Relaxed structures from a DFT study of one Pb atom on free-standing monolayer h-BN with a six-atom hole (one ring) whose 6 rim atoms each carry one H

They can include metastable forms and reference structures, such as a clean host or a free molecule. Learned potentials proposed many of the starting structures, and made any amorphous part.

A slab (B33H6N33Pb), relaxed in r2SCAN+rVV10:
73
Lattice="14.9964 0 0 -7.4982 12.9873 0 0 0 14" pbc="T T F"
H 13.493 0.885 5.548
H 5.806 12.028 5.638
N 11.235 0.746 5.737
B 12.465 1.48 5.699
H 7.503 11.274 5.653
B 9.983 1.466 5.814
N 9.99 2.905 5.833
N 12.487 2.903 5.787
B -1.253 3.632 5.849
B 11.238 3.629 5.831
N 6.249 9.386 5.795
B 4.992 10.096 5.836
B 7.5 10.086 5.789
N 2.488 11.562 5.848
B 3.723 12.291 5.81
N 8.741 0.74 5.868
B 7.493 1.462 5.914
H -0.005 1.96 5.936
N 7.495 2.904 5.91
N -0.004 2.965 5.907
B 1.247 3.632 5.943
B 6.247 3.625 5.935
B 8.742 3.626 5.879
N -1.256 5.075 5.867
N 1.25 5.075 5.92
N 3.749 5.069 5.938
N 6.246 5.067 5.917
N 8.744 5.067 5.89
N 11.242 5.069 5.867
B -2.503 5.792 5.874
B -0.003 5.791 5.897
B 2.497 5.79 5.923
B 4.997 5.787 5.918
B 7.496 5.786 5.898
B 9.994 5.789 5.888
N -2.501 7.232 5.898
N -0.002 7.234 5.904
N 2.497 7.232 5.904
N 4.996 7.229 5.888
N 7.496 7.228 5.88
N 9.995 7.229 5.905
B 3.745 7.947 5.886
B 6.246 7.942 5.857
B 8.746 7.947 5.895
B -3.75 7.951 5.912
B -1.252 7.954 5.91
B 1.247 7.954 5.904
N -3.747 9.389 5.939
N -1.25 9.396 5.929
N 1.247 9.397 5.899
N 3.743 9.39 5.861
N 8.741 9.391 5.887
B -0.003 10.118 5.917
B 2.493 10.116 5.873
N 4.954 11.539 5.868
N -0.003 11.561 5.916
B 1.24 12.285 5.877
N 3.751 0.745 6.032
N 6.248 0.74 5.958
B 2.526 1.477 6.032
B 5.002 1.463 5.99
N 2.504 2.903 5.988
N 4.999 2.905 5.971
B 3.752 3.628 5.969
B -4.995 10.113 5.957
B -2.5 10.117 5.952
N -4.948 11.527 6.044
N -2.494 11.56 5.979
B -3.745 12.279 6.025
B -1.251 12.283 5.953
H 1.491 0.88 6.064
H -5.818 12.028 6.093
Pb 5.529 11.911 8.452

A slab (B33H6N33Pb), relaxed in r2SCAN+rVV10:
73
Lattice="14.9964 0 0 -7.4982 12.9873 0 0 0 14" pbc="T T F"
H 1.498 0.846 5.571
H 13.497 0.846 5.568
H -0.001 1.933 5.616
B 2.529 1.441 5.689
B 12.465 1.441 5.686
N 2.509 2.872 5.706
N 12.485 2.872 5.704
N 3.751 0.711 5.765
N 6.25 0.706 5.803
N 8.745 0.706 5.802
N 11.243 0.711 5.762
B 5.005 1.429 5.784
B 7.497 1.427 5.803
B 9.99 1.429 5.782
N -0.001 2.918 5.833
N 5.002 2.871 5.777
N 7.497 2.87 5.804
N 9.993 2.871 5.775
B -1.268 3.605 5.772
B 1.267 3.605 5.773
B 3.759 3.597 5.763
B 6.251 3.592 5.804
B 8.744 3.592 5.803
B 11.236 3.597 5.762
N -1.255 5.04 5.797
N 1.253 5.04 5.798
N 3.752 5.036 5.803
N 6.249 5.033 5.827
N 8.746 5.034 5.826
N 11.243 5.036 5.802
B -2.505 5.76 5.811
B -0.001 5.759 5.814
B 2.504 5.76 5.812
B 5 5.756 5.833
B 7.497 5.753 5.846
B 9.994 5.756 5.832
N -2.5 7.198 5.835
N -0.001 7.197 5.831
N 2.499 7.198 5.834
B -1.25 7.92 5.837
B 1.249 7.92 5.836
N -1.249 9.361 5.838
N 1.247 9.361 5.837
B -2.498 10.083 5.844
B -0.001 10.083 5.831
B 2.496 10.083 5.842
N -2.492 11.526 5.823
N -0.001 11.526 5.817
N 2.49 11.526 5.82
B -3.742 12.245 5.825
B -1.248 12.248 5.812
B 1.246 12.248 5.811
B 3.741 12.245 5.821
N 4.998 7.195 5.862
N 7.497 7.194 5.88
N 9.997 7.195 5.862
B -3.749 7.918 5.856
B 3.747 7.918 5.855
B 6.247 7.912 5.888
B 8.748 7.912 5.889
N -3.745 9.356 5.866
N 3.744 9.356 5.864
N 6.251 9.356 5.917
N 8.744 9.356 5.919
B 7.497 10.05 5.939
B -4.993 10.08 5.897
B 4.991 10.08 5.894
N -4.944 11.497 5.891
N 4.943 11.497 5.886
H -5.814 12 5.927
H 5.812 12 5.92
H 7.497 11.244 5.97
Pb -0.003 2.253 8.432

A slab (B33H6N33Pb), relaxed in r2SCAN+rVV10:
73
Lattice="14.9964 0 0 -7.4982 12.9873 0 0 0 14" pbc="T T F"
H 13.481 0.857 5.58
H 7.482 11.248 5.579
B 12.453 1.455 5.704
H -0.029 1.941 5.704
N -0.011 2.946 5.74
N 12.477 2.882 5.743
N 8.733 9.366 5.741
B 7.486 10.058 5.703
N -4.954 11.507 5.741
H -5.832 11.993 5.706
N 8.733 0.717 5.85
N 11.231 0.722 5.784
B 9.979 1.44 5.822
N 9.982 2.882 5.819
B -1.266 3.613 5.76
B 8.734 3.603 5.841
B 11.229 3.606 5.797
N 8.735 5.044 5.837
N 11.233 5.046 5.818
N -1.266 5.053 5.814
B -2.514 5.769 5.823
B -0.013 5.769 5.844
B 7.486 5.764 5.841
B 9.984 5.765 5.827
N -2.511 7.209 5.836
N 4.986 7.206 5.849
N 7.486 7.205 5.818
N 9.986 7.206 5.817
B -3.76 7.927 5.822
B -1.262 7.931 5.848
B 3.735 7.928 5.85
B 6.236 7.923 5.82
B 8.737 7.922 5.796
N -3.756 9.366 5.813
N 3.732 9.366 5.834
N 6.24 9.366 5.783
B -5.003 10.086 5.76
B -2.509 10.092 5.843
B 2.485 10.094 5.846
B 4.98 10.09 5.814
N 2.478 11.537 5.834
N 4.932 11.507 5.831
B 1.235 12.259 5.85
B 3.729 12.256 5.815
N 3.742 0.719 5.936
N 6.239 0.716 5.873
B 4.997 1.44 5.898
B 7.487 1.438 5.863
N 2.493 2.882 5.935
N 4.989 2.881 5.899
N 7.486 2.881 5.862
B 1.235 3.612 5.856
B 3.745 3.609 5.898
B 6.24 3.603 5.876
N 3.739 5.046 5.873
N 6.237 5.044 5.862
N 1.24 5.052 5.867
B 2.488 5.769 5.874
B 4.988 5.766 5.862
N -0.012 7.211 5.855
N 2.487 7.209 5.866
B 1.237 7.931 5.862
N -1.261 9.372 5.854
N 1.236 9.372 5.861
B -0.012 10.094 5.862
N -2.504 11.537 5.866
N -0.013 11.537 5.865
H 5.803 12.009 5.851
B -3.753 12.252 5.857
B -1.259 12.258 5.874
B 2.542 1.468 6.051
H 1.49 0.861 6.213
Pb 0.785 0.457 8.421

A slab (B33H6N33Pb), relaxed in r2SCAN+rVV10:
73
Lattice="14.9964 0 0 -7.4982 12.9873 0 0 0 14" pbc="T T F"
H 13.447 0.889 5.725
H -0.004 1.983 5.827
B 12.432 1.488 5.945
H 1.596 0.84 5.97
N 12.473 2.914 6.025
N 0 2.98 5.957
B -1.26 3.641 6.042
H 5.804 11.94 5.977
N 11.223 0.744 6.104
B 9.977 1.468 6.241
B 1.251 3.629 6.16
B 11.228 3.639 6.188
N -1.262 5.077 6.19
N 4.926 11.51 6.236
B 3.729 12.276 6.217
B 2.553 1.468 6.336
N 2.507 2.894 6.29
N 9.983 2.912 6.258
N 1.247 5.069 6.274
N 11.234 5.078 6.281
B -2.509 5.796 6.28
B -0.007 5.79 6.268
N 8.736 0.744 6.362
N 7.492 2.91 6.45
B 3.748 3.632 6.427
B 8.738 3.636 6.381
N 3.744 5.07 6.438
N 8.74 5.077 6.436
B 2.492 5.789 6.387
B 9.988 5.799 6.408
N -2.507 7.235 6.387
N -0.009 7.231 6.358
N 2.488 7.228 6.433
B -1.257 7.952 6.406
B 1.24 7.952 6.407
N 1.238 9.396 6.423
B -0.007 10.118 6.448
B 2.489 10.116 6.416
N 2.481 11.563 6.357
B 1.239 12.286 6.387
N 6.247 0.743 6.544
B 7.494 1.468 6.451
N 4.994 2.906 6.505
B 6.245 3.635 6.488
N 6.243 5.075 6.5
B 4.994 5.798 6.489
B 7.492 5.804 6.517
N 4.992 7.238 6.513
N 9.992 7.238 6.517
B 3.737 7.95 6.486
B -3.753 7.95 6.513
N -1.257 9.397 6.48
N 3.729 9.387 6.475
B 4.986 10.102 6.48
N -0.01 11.564 6.45
B -1.25 12.287 6.526
B 5.005 1.467 6.575
N 7.494 7.243 6.613
B 6.24 7.973 6.61
B -2.499 10.112 6.599
N -2.499 11.563 6.626
N 3.747 0.736 6.653
B 8.746 7.964 6.659
N -3.745 9.388 6.662
N 6.234 9.408 6.697
B -3.723 12.285 6.833
N 8.765 9.393 6.878
B -4.981 10.075 6.941
B 7.478 10.108 7.068
N -4.91 11.523 7.26
Pb 7.715 12.522 7.375
H -5.135 11.737 8.237
H 7.433 10.638 8.275

A slab (B33H6N33Pb), relaxed in r2SCAN+rVV10:
73
Lattice="14.9964 0 0 -7.4982 12.9873 0 0 0 14" pbc="T T F"
Pb 14.217 0.473 5.571
H 13.495 0.861 7.777
B 12.443 1.467 7.937
N 11.243 0.717 8.049
N 6.252 0.715 8.149
N 8.746 0.715 8.117
B 7.498 1.436 8.131
B 9.987 1.439 8.09
N 7.499 2.879 8.132
N 9.996 2.88 8.091
N 12.492 2.881 8.057
B -1.247 3.611 8.14
B 8.745 3.602 8.117
B 11.239 3.607 8.094
N 8.748 5.042 8.132
N 11.246 5.045 8.12
N -1.252 5.05 8.129
B -2.499 5.768 8.121
B 9.997 5.765 8.132
N -2.498 7.207 8.13
N 0.001 7.209 8.14
N 9.998 7.204 8.147
B -3.747 7.927 8.148
B -1.248 7.929 8.134
B 1.25 7.929 8.145
N -1.248 9.371 8.136
N 1.249 9.371 8.137
B 0 10.092 8.132
B 2.497 10.091 8.144
N 0.001 11.536 8.128
N 2.492 11.535 8.12
B -1.246 12.257 8.148
B 1.247 12.257 8.116
B 3.742 12.251 8.126
N 3.754 0.721 8.221
B 5.006 1.438 8.18
N 5.003 2.88 8.181
B 1.254 3.611 8.241
B 3.756 3.604 8.203
B 6.251 3.601 8.155
N 3.752 5.045 8.179
N 6.25 5.042 8.157
N 1.254 5.051 8.184
B 0.002 5.768 8.152
B 2.502 5.767 8.173
B 5 5.764 8.168
B 7.498 5.762 8.153
N 2.5 7.207 8.157
N 4.999 7.204 8.174
N 7.499 7.203 8.175
B 3.748 7.925 8.168
B 6.248 7.921 8.194
B 8.749 7.922 8.174
N -3.744 9.365 8.165
N 3.744 9.364 8.173
N 6.251 9.364 8.245
N 8.745 9.365 8.213
B -4.992 10.088 8.186
B -2.497 10.092 8.154
B 4.991 10.085 8.223
N -4.944 11.505 8.176
N -2.49 11.536 8.167
N 4.942 11.505 8.237
H -5.814 12.008 8.157
B -3.741 12.255 8.19
B 2.532 1.453 8.302
H 0.016 1.94 8.301
N -0.001 2.944 8.261
N 2.508 2.88 8.26
B 7.499 10.057 8.286
H 5.821 11.991 8.269
H 1.504 0.856 8.429
H 7.502 11.246 8.408

A slab (B33H6N33Pb), relaxed in r2SCAN+rVV10:
73
Lattice="14.9964 0 0 -7.4982 12.9873 0 0 0 14" pbc="T T F"
H 5.765 11.934 5.751
H 13.482 0.885 5.856
H 0.007 1.966 5.929
B 12.454 1.486 6.002
N 0.001 2.969 6.002
N 11.239 0.743 6.109
H 1.503 0.875 6.129
N 2.51 2.903 6.126
N 12.486 2.907 6.053
B -1.25 3.636 6.06
B 1.254 3.633 6.088
N 3.756 0.743 6.25
B 2.537 1.477 6.164
B 9.985 1.468 6.186
N 5.004 2.905 6.215
N 7.5 2.906 6.25
N 9.994 2.907 6.185
B 3.759 3.63 6.175
B 6.253 3.63 6.237
B 8.745 3.632 6.238
B 11.238 3.636 6.152
N -1.252 5.074 6.153
N 1.255 5.073 6.153
N 3.754 5.07 6.185
N 6.252 5.07 6.245
N 11.245 5.073 6.217
B -2.499 5.793 6.225
B 0.002 5.791 6.185
B 2.503 5.789 6.191
B 5.003 5.791 6.219
N 2.499 7.229 6.236
N 5.001 7.231 6.232
N 4.964 11.528 6.222
B 3.736 12.285 6.205
N 6.253 0.74 6.295
N 8.747 0.741 6.263
B 5.008 1.463 6.252
B 7.498 1.464 6.27
N 8.748 5.071 6.277
B 7.5 5.796 6.302
B 9.996 5.797 6.283
N -2.495 7.229 6.306
N 0.003 7.232 6.254
B 3.749 7.943 6.252
B -1.247 7.952 6.306
B 1.251 7.951 6.266
B 6.251 7.955 6.322
N -1.244 9.395 6.349
N 1.251 9.396 6.303
N 3.742 9.384 6.279
B 0.002 10.117 6.332
B 2.499 10.114 6.296
B 4.997 10.08 6.29
N 0.004 11.562 6.336
N 2.499 11.564 6.302
H -5.835 11.979 6.319
B -3.742 12.277 6.349
B -1.245 12.283 6.336
B 1.247 12.285 6.303
N 7.5 7.232 6.381
N 9.999 7.234 6.358
B -3.744 7.949 6.375
B 8.75 7.962 6.447
N -3.737 9.384 6.437
N 6.243 9.39 6.387
B -2.496 10.114 6.39
N -4.939 11.522 6.431
N -2.488 11.561 6.376
B -4.992 10.1 6.507
N 8.752 9.392 6.611
B 7.472 10.067 6.87
Pb 7.04 12.228 7.851
H 7.256 10.261 8.249

A slab (B33H6N33Pb), relaxed in r2SCAN+rVV10:
73
Lattice="14.9964 0 0 -7.4982 12.9873 0 0 0 14" pbc="T T F"
Pb -5.562 11.864 5.563
H 13.464 0.884 8.044
N 8.707 0.744 8.148
N 11.205 0.749 8.097
B 9.953 1.467 8.123
B 12.429 1.481 8.075
H -0.036 1.965 8.08
N 9.956 2.909 8.131
N 12.451 2.907 8.093
N -0.037 2.97 8.115
B -1.288 3.636 8.112
B 11.203 3.632 8.121
N -1.291 5.079 8.142
N 11.207 5.073 8.147
N 4.907 11.532 8.13
N 2.453 11.564 8.148
H 5.777 12.034 8.097
B 3.704 12.283 8.12
N 6.214 0.744 8.202
B 4.971 1.47 8.239
B 7.462 1.466 8.175
N 2.468 2.906 8.237
N 4.965 2.909 8.227
N 7.46 2.908 8.181
B 1.212 3.637 8.18
B 3.717 3.633 8.22
B 6.213 3.63 8.202
B 8.708 3.629 8.163
N 1.215 5.079 8.183
N 3.713 5.073 8.203
N 6.211 5.071 8.203
N 8.709 5.071 8.182
B -2.539 5.795 8.152
B -0.038 5.796 8.163
B 2.462 5.796 8.194
B 4.961 5.792 8.204
B 7.46 5.789 8.204
B 9.959 5.79 8.176
N -2.538 7.236 8.172
N -0.039 7.238 8.169
N 2.46 7.236 8.191
N 4.961 7.233 8.207
N 7.46 7.231 8.232
N 9.96 7.232 8.204
B 8.71 7.945 8.244
B -3.786 7.951 8.194
B -1.288 7.957 8.17
B 1.211 7.958 8.177
B 3.709 7.955 8.198
B 6.21 7.95 8.227
N -3.784 9.394 8.207
N -1.289 9.401 8.175
N 1.209 9.4 8.171
N 3.706 9.394 8.191
N 6.214 9.395 8.248
B -5.033 10.099 8.23
B -2.535 10.12 8.19
B -0.038 10.122 8.171
B 2.459 10.121 8.169
B 4.954 10.117 8.192
N -4.994 11.54 8.166
N -2.53 11.566 8.205
N -0.038 11.565 8.173
B -3.766 12.295 8.227
B -1.281 12.289 8.193
B 1.21 12.287 8.154
N 3.719 0.75 8.294
B 2.489 1.483 8.31
N 8.707 9.39 8.3
B 7.458 10.088 8.32
H 1.458 0.887 8.425
H 7.459 11.279 8.437
H -5.848 12.034 8.379

A slab (B33H6N33Pb), relaxed in r2SCAN+rVV10:
73
Lattice="14.9964 0 0 -7.4982 12.9873 0 0 0 14" pbc="T T F"
Pb -0.008 2.23 5.566
B 7.491 5.743 8.15
N 4.991 7.185 8.133
N 7.491 7.184 8.119
N 9.99 7.185 8.136
B -3.756 7.908 8.143
B 3.741 7.908 8.14
B 6.241 7.902 8.112
B 8.741 7.902 8.113
N -3.752 9.346 8.138
N 3.737 9.346 8.136
N 6.245 9.346 8.089
N 8.737 9.346 8.09
B 7.491 10.039 8.074
B -4.999 10.07 8.112
B 4.985 10.07 8.112
H 7.491 11.234 8.052
N -4.951 11.487 8.122
N 4.936 11.487 8.124
H -5.821 11.99 8.088
H 5.806 11.99 8.092
N 3.745 0.701 8.24
N 6.243 0.696 8.198
N 8.738 0.696 8.198
N 11.237 0.701 8.24
B 4.998 1.419 8.216
B 7.491 1.417 8.196
B 9.984 1.419 8.218
N -0.007 2.908 8.162
N 4.995 2.861 8.22
N 7.491 2.86 8.192
N 9.986 2.861 8.221
B -1.275 3.595 8.221
B 1.26 3.595 8.221
B 3.752 3.587 8.232
B 6.244 3.582 8.191
B 8.737 3.582 8.193
B 11.229 3.587 8.234
N -1.261 5.029 8.194
N 1.247 5.029 8.192
N 3.745 5.026 8.189
N 6.242 5.023 8.167
N 8.739 5.023 8.169
N 11.237 5.026 8.192
B -2.512 5.75 8.181
B -0.007 5.748 8.177
B 2.497 5.75 8.178
B 4.994 5.745 8.16
B 9.988 5.745 8.163
N -2.507 7.188 8.16
N -0.007 7.187 8.16
N 2.492 7.188 8.157
B -1.257 7.91 8.158
B 1.242 7.91 8.156
N -1.255 9.35 8.159
N 1.241 9.35 8.159
B -2.504 10.073 8.158
B -0.007 10.073 8.167
B 2.49 10.073 8.157
N -2.498 11.516 8.182
N -0.007 11.516 8.183
N 2.484 11.516 8.181
B -3.749 12.235 8.183
B -1.254 12.238 8.19
B 1.239 12.238 8.19
B 3.734 12.235 8.184
B 2.523 1.431 8.313
B 12.459 1.431 8.313
N 2.503 2.862 8.291
N 12.479 2.862 8.292
H 1.492 0.836 8.434
H 13.491 0.837 8.433
H -0.007 1.923 8.382

A slab (B33H6N33Pb), relaxed in r2SCAN+rVV10:
73
Lattice="14.9964 0 0 -7.4982 12.9873 0 0 0 14" pbc="T T F"
Pb 5.568 11.858 5.567
H 1.533 0.872 8.026
N 3.792 0.737 8.08
N 6.29 0.732 8.138
B 2.568 1.469 8.058
B 5.044 1.455 8.11
H 0.036 1.954 8.071
N 2.546 2.896 8.079
N 5.041 2.897 8.119
N 0.037 2.958 8.107
B 1.289 3.624 8.101
B 3.794 3.621 8.109
N 1.292 5.067 8.133
N 3.79 5.061 8.137
B 2.539 5.783 8.143
N -4.907 11.52 8.111
N -2.453 11.552 8.134
H -5.777 12.022 8.076
B -3.703 12.271 8.103
B -1.209 12.275 8.144
N 8.783 0.732 8.198
B 7.535 1.454 8.168
B 10.026 1.458 8.238
N 7.536 2.896 8.173
N 10.032 2.897 8.224
N 12.529 2.894 8.235
B -1.212 3.625 8.174
B 6.289 3.618 8.154
B 8.784 3.618 8.196
B 11.28 3.621 8.216
N -1.214 5.067 8.176
N 6.288 5.059 8.173
N 8.786 5.059 8.196
N 11.284 5.061 8.196
B -2.462 5.784 8.187
B 0.039 5.784 8.155
B 5.038 5.779 8.168
B 7.537 5.778 8.197
B 10.036 5.781 8.196
N -2.46 7.225 8.182
N 0.04 7.227 8.161
N 2.538 7.224 8.166
N 5.037 7.22 8.199
N 7.537 7.219 8.225
N 10.036 7.222 8.197
B -3.708 7.943 8.188
B -1.21 7.946 8.169
B 1.288 7.946 8.164
B 3.786 7.939 8.19
B 6.287 7.933 8.239
B 8.787 7.938 8.217
N -3.705 9.382 8.178
N -1.208 9.388 8.162
N 1.289 9.389 8.17
N 3.785 9.382 8.205
N 8.783 9.383 8.237
B -4.953 10.105 8.177
B -2.458 10.109 8.156
B 0.039 10.11 8.164
B 2.535 10.108 8.188
B 5.034 10.087 8.23
N 4.995 11.528 8.17
N 0.039 11.553 8.166
N 2.531 11.554 8.205
B 1.282 12.277 8.189
B 3.766 12.283 8.229
N 11.278 0.738 8.296
B 12.507 1.471 8.311
N 6.29 9.378 8.298
B 7.54 10.076 8.314
H 13.539 0.876 8.428
H 7.539 11.267 8.433
H 5.849 12.021 8.385

A slab (B33H6N33), relaxed in r2SCAN+rVV10:
72
Lattice="14.9964 0 0 -7.4982 12.9873 0 0 0 14" pbc="T T F"
N 8.741 9.389 6.942
B -4.994 10.112 6.944
B 7.495 10.081 6.936
H 7.495 11.277 6.91
N -4.946 11.529 6.934
H -5.815 12.031 6.921
N 3.751 0.745 6.991
N 6.248 0.74 7
N 8.742 0.74 7.014
N 11.239 0.745 7.034
H 1.492 0.88 7.018
B 2.527 1.478 7.014
B 5.003 1.463 7.001
B 7.495 1.461 7.008
B 9.987 1.464 7.025
N 2.505 2.904 7.033
N 4.999 2.905 7.01
N 7.495 2.904 7.009
N 9.991 2.905 7.025
B 1.248 3.634 7.049
B 3.753 3.629 7.019
B 6.248 3.626 7.007
B 8.742 3.626 7.011
B 11.237 3.63 7.033
N -1.257 5.076 7.037
N 1.25 5.076 7.033
N 3.749 5.069 7.015
N 6.246 5.067 7
N 8.744 5.067 7
N 11.242 5.069 7.018
B -2.504 5.792 7.019
B -0.003 5.792 7.029
B 2.498 5.792 7.018
B 4.997 5.788 7.002
B 7.495 5.786 6.991
B 9.993 5.788 6.999
N -2.502 7.232 7
N -0.003 7.234 7.014
N 2.496 7.232 7.007
N 4.995 7.229 6.991
N 7.495 7.228 6.974
N 9.995 7.229 6.98
B 6.245 7.945 6.975
B 8.746 7.945 6.965
B -3.75 7.951 6.981
B -1.252 7.954 7.002
B 1.246 7.954 7.008
B 3.744 7.951 6.995
N -3.747 9.389 6.966
N -1.251 9.395 6.993
N 1.245 9.395 7.003
N 3.741 9.389 6.991
N 6.249 9.389 6.961
B -2.5 10.116 6.979
B -0.003 10.117 7
B 2.493 10.116 7.001
B 4.988 10.112 6.981
N 4.94 11.529 6.996
N -2.493 11.56 6.98
N -0.003 11.561 7.002
N 2.487 11.56 7.01
H 5.81 12.031 6.994
B -3.743 12.279 6.968
B -1.249 12.282 6.995
B 1.243 12.282 7.01
B 3.737 12.279 7.015
H 13.498 0.88 7.086
B 12.462 1.478 7.06
H -0.003 1.964 7.09
N 12.485 2.904 7.057
N -0.003 2.968 7.077
B -1.254 3.634 7.059
